Relaxed crystal structures

Nd7VO4Se8 (Pbam), relaxed in r2SCAN:
{"group": "Pbam", "cell": {"a": 14.449, "b": 15.727, "c": 4.035}, "sites": [["Nd", "2a", 0, 0, 0], ["Nd", "4g", 0.2098, 0.3822, 0], ["Nd", "4h", 0.0066, 0.3117, 0.5], ["Nd", "4h", 0.2194, 0.1635, 0.5], ["V", "2c", 0, 0.5, 0], ["O", "4g", 0.0446, 0.3836, 0], ["O", "4h", 0.1722, 0.3121, 0.5], ["Se", "4g", 0.0696, 0.1731, 0], ["Se", "4g", 0.1566, 0.7351, 0], ["Se", "4h", 0.1176, 0.531, 0.5], ["Se", "4h", 0.1455, 0.9719, 0.5]]}

NdVO3 (Pnma), relaxed in r2SCAN:
{"group": "Pbnm", "cell": {"a": 5.448, "b": 5.492, "c": 7.885}, "sites": [["Nd", "4c", 0.9924, 0.0447, 0.25], ["V", "4b", 0.5, 0, 0], ["O", "4c", 0.0835, 0.4792, 0.25], ["O", "8d", 0.7101, 0.2892, 0.0457]]}

Nd2O3 (R-3c), no spin, relaxed in r2SCAN:
{"group": "R-3c", "cell": {"a": 6.094, "c": 15.57}, "sites": [["Nd", "12c", 0, 0, 0.3608], ["O", "18e", 0.2881, 0, 0.25]]}

Nd2O3 (Pnma), no spin, relaxed in r2SCAN:
{"group": "Pnma", "cell": {"a": 6.209, "b": 3.496, "c": 13.554}, "sites": [["Nd", "4c", 0.186, 0.25, 0.1976], ["Nd", "4c", 0.7567, 0.25, 0.5531], ["O", "4c", 0.0294, 0.25, 0.3882], ["O", "4c", 0.1226, 0.25, 0.7808], ["O", "4c", 0.3587, 0.25, 0.5626]]}

Nd2O2Se (P-3m1), no spin, relaxed in r2SCAN:
{"group": "P-3m1", "cell": {"a": 4.005, "c": 7.043}, "sites": [["Nd", "2d", "1/3", "2/3", 0.2886], ["O", "2d", "1/3", "2/3", 0.6254], ["Se", "1a", 0, 0, 0]]}

Nd4O5Se (P-3m1), relaxed in r2SCAN:
{"group": "P-3m1", "cell": {"a": 3.932, "c": 13.013}, "sites": [["Se", "1a", 0, 0, 0], ["Nd", "2d", "1/3", "2/3", 0.1581], ["Nd", "2d", "1/3", "2/3", 0.6114], ["O", "2d", "1/3", "2/3", 0.7941], ["O", "2d", "1/3", "2/3", 0.3419], ["O", "1b", 0, 0, 0.5]]}

Nd8O9Se3 (P21/m), relaxed in r2SCAN:
{"group": "P2_1/m", "cell": {"a": 13.807, "b": 7.974, "c": 7.028, "beta": 89.9}, "sites": [["Se", "2a", 0, 0, 0], ["Se", "2b", 0.5, 0, 0], ["Se", "2e", 0.748, 0.25, -0.0011], ["O", "2e", 0.25, 0.25, 0.1367], ["Nd", "4f", 0.1726, 0.0172, 0.283], ["Nd", "4f", 0.6638, 0.0075, 0.2905], ["Nd", "2e", 0.403, 0.25, 0.2805], ["Nd", "2e", 0.9116, 0.25, 0.2925], ["Nd", "2e", 0.5786, 0.25, 0.7094], ["Nd", "2e", 0.0738, 0.25, 0.7071], ["O", "4f", 0.1704, 0.0121, 0.6322], ["O", "4f", 0.663, 0.0097, 0.6208], ["O", "2e", 0.4081, 0.25, 0.6323], ["O", "2e", 0.9112, 0.25, 0.6234], ["O", "2e", 0.5791, 0.25, 0.3731], ["O", "2e", 0.0751, 0.25, 0.3771]]}

Nd8O9Se3 (C2/m), relaxed in r2SCAN:
{"group": "C2/m", "cell": {"a": 15.625, "b": 3.988, "c": 24.445, "beta": 96.87}, "sites": [["O", "4i", 0.7848, 0, 0.0547], ["Se", "4i", 0.4447, 0, 0.1813], ["Se", "4i", 0.0674, 0, 0.3071], ["Se", "4i", 0.689, 0, 0.4354], ["Nd", "4i", 0.1858, 0, 0.0436], ["Nd", "4i", 0.4778, 0, 0.0673], ["Nd", "4i", 0.7945, 0, 0.1671], ["Nd", "4i", 0.0984, 0, 0.1865], ["Nd", "4i", 0.4161, 0, 0.3013], ["Nd", "4i", 0.7179, 0, 0.3123], ["Nd", "4i", 0.0393, 0, 0.4299], ["Nd", "4i", 0.3385, 0, 0.4417], ["O", "4i", 0.0464, 0, 0.0919], ["O", "4i", 0.5964, 0, 0.017], ["O", "4i", 0.6698, 0, 0.2152], ["O", "4i", 0.2246, 0, 0.1413], ["O", "4i", 0.2898, 0, 0.3449], ["O", "4i", 0.8438, 0, 0.2683], ["O", "4i", 0.9119, 0, 0.4736], ["O", "4i", 0.4659, 0, 0.3981]]}

Nd8O9Se3 (P21/m), relaxed in r2SCAN:
{"group": "P2_1/m", "cell": {"a": 13.794, "b": 7.995, "c": 7.016, "beta": 89.99}, "sites": [["O", "2e", -0.0018, 0.25, 0.1384], ["Se", "4f", 0.2445, 0.0023, 0.0002], ["Se", "2e", 0.4977, 0.25, -0.0025], ["Nd", "2e", 0.1511, 0.25, 0.2874], ["Nd", "2e", 0.8263, 0.25, 0.711], ["Nd", "2e", 0.6626, 0.25, 0.2857], ["Nd", "2e", 0.3268, 0.25, 0.7059], ["Nd", "4f", 0.4162, 0.0028, 0.2887], ["Nd", "4f", 0.9193, 0.0206, 0.2864], ["O", "2e", 0.1563, 0.25, 0.6278], ["O", "2e", 0.8244, 0.25, 0.3774], ["O", "2e", 0.663, 0.25, 0.6268], ["O", "2e", 0.3306, 0.25, 0.3742], ["O", "4f", 0.4162, 0.0015, 0.6262], ["O", "4f", 0.9177, 0.0191, 0.6269]]}

Nd2O3 (C2/m), relaxed in r2SCAN+U:
{"group": "C2/m", "cell": {"a": 14.436, "b": 3.693, "c": 9.015, "beta": 99.84}, "sites": [["Nd", "4i", 0.6347, 0, 0.4886], ["Nd", "4i", 0.6902, 0, 0.138], ["Nd", "4i", 0.966, 0, 0.1886], ["O", "4i", 0.1292, 0, 0.286], ["O", "4i", 0.8246, 0, 0.0267], ["O", "4i", 0.7979, 0, 0.3729], ["O", "4i", 0.4739, 0, 0.3444], ["O", "2b", 0, 0.5, 0]]}

Nd14O20Se (P-3), relaxed in r2SCAN+U:
{"group": "P-3", "cell": {"a": 10.252, "c": 6.223}, "sites": [["Se", "1a", 0, 0, 0], ["O", "6g", 0.2893, 0.855, -0.0042], ["Nd", "6g", 0.2002, 0.2496, 0.2667], ["Nd", "6g", 0.4786, 0.0981, 0.2454], ["Nd", "2d", "1/3", "2/3", 0.2489], ["O", "6g", 0.194, 0.2423, 0.6413], ["O", "6g", 0.4842, 0.0969, 0.6407], ["O", "2d", "1/3", "2/3", 0.6431]]}

Nd6O7Se2 (P-3m1), relaxed in r2SCAN:
{"group": "P-3m1", "cell": {"a": 3.957, "c": 20.035}, "sites": [["O", "1a", 0, 0, 0], ["Se", "2c", 0, 0, 0.3226], ["Nd", "2d", "1/3", "2/3", 0.0716], ["Nd", "2d", "1/3", "2/3", 0.7797], ["Nd", "2d", "1/3", "2/3", 0.4248], ["O", "2d", "1/3", "2/3", 0.1897], ["O", "2d", "1/3", "2/3", 0.8986], ["O", "2d", "1/3", "2/3", 0.5443]]}

Nd6O7Se2 (P-3m1), relaxed in r2SCAN:
{"group": "P-3m1", "cell": {"a": 3.957, "c": 40.072}, "sites": [["O", "2c", 0, 0, 0.0726], ["Se", "2c", 0, 0, 0.2339], ["Se", "2c", 0, 0, 0.4113], ["Nd", "2d", "1/3", "2/3", 0.9632], ["Nd", "2d", "1/3", "2/3", 0.1084], ["Nd", "2d", "1/3", "2/3", 0.8173], ["Nd", "2d", "1/3", "2/3", 0.285], ["Nd", "2d", "1/3", "2/3", 0.6398], ["Nd", "2d", "1/3", "2/3", 0.4624], ["O", "2d", "1/3", "2/3", 0.022], ["O", "2d", "1/3", "2/3", 0.1674], ["O", "2d", "1/3", "2/3", 0.8767], ["O", "2d", "1/3", "2/3", 0.3447], ["O", "2d", "1/3", "2/3", 0.6996], ["O", "2d", "1/3", "2/3", 0.5222]]}

Nd6O7Se2 (P2/m), relaxed in r2SCAN:
{"group": "P2/m", "cell": {"a": 6.964, "b": 3.945, "c": 20.751, "beta": 97.48}, "sites": [["O", "2m", 0.8065, 0, 0.0286], ["Nd", "2m", 0.1528, 0, 0.0822], ["Nd", "2n", 0.695, 0.5, 0.0848], ["O", "2m", 0.4979, 0, 0.1095], ["O", "2n", 0.0279, 0.5, 0.1149], ["O", "2m", 0.2161, 0, 0.2026], ["O", "2n", 0.7221, 0.5, 0.1968], ["Nd", "2m", 0.5559, 0, 0.2253], ["Nd", "2n", 0.0666, 0.5, 0.2323], ["Se", "2m", 0.9297, 0, 0.3285], ["Se", "2n", 0.4377, 0.5, 0.3276], ["Nd", "2m", 0.3054, 0, 0.4269], ["Nd", "2n", 0.805, 0.5, 0.4276], ["O", "2m", 0.648, 0, 0.4573], ["O", "2n", 0.1487, 0.5, 0.4567]]}
